Relaxed surfaces of C5N4 (I-4)

Miller indices refer to the conventional cell with roughly a = 5.5 Å, c = 3.5 Å. A slab's termination, or an adsorbate's site, needn't be the most stable one. Unless it was free, the lattice is the bulk crystal's, which may come from another functional.

A (101) slab (20 C and 16 N atoms), relaxed in r2SCAN with the first 13 atoms held:
36
Lattice="4.2754 0 0 0.7357 4.2116 0 0 0 24.4325" pbc="T T F"
C 1.457 2.66 10.129
C 1.402 1.178 10.587
C 4.208 0.712 10.769
N 0.83 3.506 11.12
N 3.491 1.394 11.858
C 2.104 1 11.96
C 1.379 3.316 12.472
N 2.748 3.85 12.51
N 1.343 1.914 12.823
C 4.261 1.424 13.11
C 4.942 4.153 13.568
C 3.472 3.687 13.75
N 3.634 2.269 14.101
N 3.12 0.176 6.372
N 0.622 1.599 6.575
C 3.632 1.437 6.71
C 3.043 3.913 7.252
C 2.845 2.411 7.555
C 1.381 1.902 7.751
N 1.627 0.493 8.193
N 0.672 2.625 8.84
C 3.557 2.246 8.986
C 2.123 0.33 9.532
N 3.487 0.869 9.529
N 2.818 3.135 9.871
N 2.023 0.152 14.815
C 1.375 4.009 14.937
C 4.209 2.065 15.461
N 1.265 2.652 15.541
N 4.158 0.681 15.816
C 2.739 0.197 16.11
C 2.133 2.249 16.486
C 3.446 2.958 16.582
N 2.16 1.061 17.003
C 4.059 2.816 17.884
N 4.629 2.831 18.886

A (310) slab (30 C and 24 N atoms), relaxed in r2SCAN:
54
Lattice="3.547 0 0 1.7735 8.6988 0 0 0 23.0637" pbc="T T F"
N 2.123 6.643 6.396
N 1.179 0.053 6.534
C 1.988 7.947 6.846
C 1.786 5.638 7.119
C 2.55 4.381 7.186
N 2.554 1.927 7.597
C 1.866 3.192 7.621
C 1.818 0.621 7.702
N 4.593 8.259 7.914
N 0.737 3.253 8.346
C 3.572 4.579 8.339
N 4.489 5.692 8.275
C 3.535 2.05 8.689
C 0.912 0.855 8.936
C 1.738 8.34 9.175
N 2.527 7.149 9.371
C 1.786 5.878 9.459
N 2.772 4.779 9.593
N 2.799 2.169 9.963
C 1.82 1.075 10.154
N 4.311 8.5 10.256
C 3.509 7.312 10.466
C 4.429 6.086 10.683
C 3.5 4.861 10.868
N 0.761 3.681 11.077
C 3.586 2.406 11.154
N 1.014 1.319 11.325
N 2.788 7.379 11.738
C 1.813 6.293 11.91
N 2.535 5.018 11.986
C 1.727 3.837 12.196
C 2.656 2.612 12.381
C 1.736 1.387 12.598
N 2.537 0.198 12.807
C 3.593 7.624 12.91
N 4.573 6.53 13.1
N 0.998 3.92 13.471
C 3.559 2.821 13.605
N 0.754 1.549 13.693
C 3.511 0.359 13.889
C 2.685 7.844 14.128
C 1.761 6.649 14.375
C 1.799 4.12 14.725
N 2.51 5.446 14.718
N 2.715 3.007 14.789
N 2.819 0.44 15.15
C 3.639 5.507 15.443
C 3.592 8.078 15.362
N 4.328 6.771 15.467
C 3.559 3.061 15.945
C 4.323 4.317 15.877
C 0.214 0.752 16.218
N 2.952 8.646 16.529
N 3.897 2.055 16.668

A (121) slab (60 C and 48 N atoms), relaxed in r2SCAN with the first 40 atoms held:
108
Lattice="4.2754 0 0 0.1387 12.4211 0 0 0 24.7837" pbc="T T F"
N 2.301 4.262 10.187
N 0.233 10.473 10.187
N 0.687 2.056 10.553
N 2.894 8.266 10.553
C 3.576 1.661 10.653
C 1.507 7.871 10.653
N 3.483 0.202 10.825
N 1.415 6.413 10.825
C 4.321 5.963 11.114
C 2.253 12.173 11.114
C 2.928 3.997 11.462
N 4.286 4.564 11.478
C 0.86 10.207 11.462
N 2.217 10.775 11.478
C 1.404 1.98 11.836
C 2.873 2.476 11.772
C 3.611 8.191 11.836
C 0.805 8.687 11.772
N 1.566 0.567 12.209
N 3.773 6.778 12.209
N 2.159 4.571 12.575
N 4.366 10.782 12.575
C 0.772 4.176 12.675
C 2.979 10.387 12.675
N 0.679 2.718 12.846
N 2.886 8.929 12.846
C 3.586 2.268 13.135
C 1.517 8.479 13.135
C 2.193 0.302 13.484
N 3.55 0.87 13.5
C 0.124 6.512 13.484
N 1.482 7.08 13.5
C 0.069 4.992 13.793
C 2.276 11.203 13.793
C 2.875 4.496 13.858
C 0.807 10.706 13.858
N 3.037 3.083 14.23
N 0.969 9.294 14.23
N 1.423 0.877 14.597
N 3.63 7.087 14.597
N 2.284 1.427 6.37
N 0.215 7.637 6.37
N 4.11 2.809 6.542
N 2.041 9.02 6.542
C 2.834 2.613 6.757
C 0.766 8.823 6.757
N 3.139 5.805 6.912
N 1.07 12.016 6.912
C 1.311 0.914 7.089
C 3.518 7.125 7.089
C 2.152 5.148 7.451
C 4.359 11.358 7.451
C 2.04 3.623 7.619
C 4.247 9.833 7.619
C 0.597 3.09 7.724
C 2.804 9.301 7.724
N 0.787 1.686 8.205
N 2.994 7.896 8.205
N 1.396 5.7 8.523
N 3.603 11.91 8.523
N 4.146 3.904 8.718
N 2.077 10.115 8.718
C 0.151 5.219 8.834
C 2.358 11.43 8.834
C 2.79 3.442 9.076
C 0.721 9.652 9.076
C 1.449 1.46 9.44
N 2.801 2.046 9.441
C 3.656 7.671 9.44
N 0.732 8.256 9.441
C 3.619 6.145 9.733
C 1.551 12.356 9.733
C 2.162 5.677 9.846
C 4.369 11.888 9.846
C 0.039 0.484 14.707
C 2.246 6.694 14.707
N 2.147 5.234 14.865
N 4.354 11.444 14.865
C 0.779 4.768 15.145
C 2.986 10.978 15.145
C 3.681 2.815 15.505
N 0.769 3.366 15.506
C 1.613 9.026 15.505
N 2.976 9.577 15.506
C 3.62 1.297 15.829
C 1.552 7.508 15.829
C 2.155 0.798 15.901
C 0.086 7.009 15.901
N 0.237 5.602 16.256
N 2.444 11.812 16.256
N 2.921 3.404 16.62
N 0.853 9.614 16.62
C 1.574 2.962 16.774
C 3.781 9.172 16.774
N 1.447 1.507 16.947
N 3.654 7.718 16.947
C 4.27 1.087 17.247
C 2.202 7.298 17.247
C 1.079 5.281 17.377
C 3.286 11.492 17.377
C 0.814 3.874 17.747
C 3.021 10.085 17.747
C 3.809 3.216 17.759
N 2.052 5.986 17.797
C 1.74 9.427 17.759
N 4.259 12.197 17.797
N 3.955 2.038 18.283
N 1.887 8.249 18.283

A (132) slab (45 C and 36 N atoms), relaxed in r2SCAN with the first 27 atoms held:
81
Lattice="4.2754 0 0 -1.3327 10.1094 0 0 0 23.2266" pbc="T T F"
N 2.886 8.634 10.236
N 1.423 0.395 10.341
C 2.875 4.089 10.34
N 3.037 2.63 10.423
C 0.069 4.588 10.377
C 0.124 6.139 10.378
C 1.517 8.136 10.429
C -1.297 10.098 10.359
N 1.482 6.692 10.507
N 2.151 4.61 11.478
C 2.14 0.065 11.582
C 3.609 0.564 11.619
C 3.664 2.115 11.62
C 2.243 6.073 11.601
N -0.645 6.48 11.583
N 0.746 2.668 11.749
C 0.782 4.111 11.671
N 0.969 8.715 11.665
N 1.415 0.586 12.72
C 1.507 2.049 12.843
N 2.894 2.456 12.824
C 0.071 6.15 12.824
C 0.046 0.087 12.913
N 0.233 4.691 12.907
C 1.541 6.649 12.86
C 1.596 8.2 12.861
N 2.953 8.753 12.991
N 3.037 0.632 6.106
N 0.583 1.924 6.583
C 3.601 1.761 6.748
N 0.702 8.676 6.724
C 2.188 0.008 6.837
N 2.323 4.693 6.751
C -0.668 6.633 6.758
C -0.553 8.008 6.837
C 2.347 5.988 6.98
N 1.426 6.616 7.682
C 1.355 2.022 7.831
C 2.823 2.519 7.827
C 2.925 4.062 7.829
C 1.519 8.077 7.844
N 2.856 8.553 7.811
C 0.129 6.022 7.876
N 1.576 0.547 7.978
N 0.054 4.602 7.998
N 0.657 2.543 8.986
C 0.781 4.003 9.116
N 2.174 4.402 9.106
C -0.649 8.111 9.13
C 0.808 8.621 9.129
C 2.188 0.053 9.165
C 3.568 2.062 9.177
N -0.48 6.656 9.163
N 3.546 0.61 9.263
N -0.663 6.671 13.964
N 3.767 0.663 14.149
C 3.617 2.121 14.08
C 0.813 2.613 14.115
C 0.883 4.18 14.093
C 2.255 6.131 14.119
C -0.572 8.137 14.061
N 0.819 8.534 14.08
N 2.254 4.719 14.212
N 2.912 2.641 15.235
N 0.134 4.542 15.309
C 1.556 8.16 15.317
C 2.986 8.698 15.338
C 0.024 0.147 15.43
C 3.061 4.084 15.386
N 1.692 6.738 15.429
C 1.485 2.178 15.472
N 1.348 0.718 15.695
C 2.281 0.006 16.301
C 1.027 4.139 16.368
C 2.487 6.224 16.44
C -0.509 8.083 16.425
N 3.472 0.447 16.516
C 2.299 4.805 16.531
N 0.767 8.681 16.473
N 1.153 2.878 16.662
N -0.721 6.908 16.936
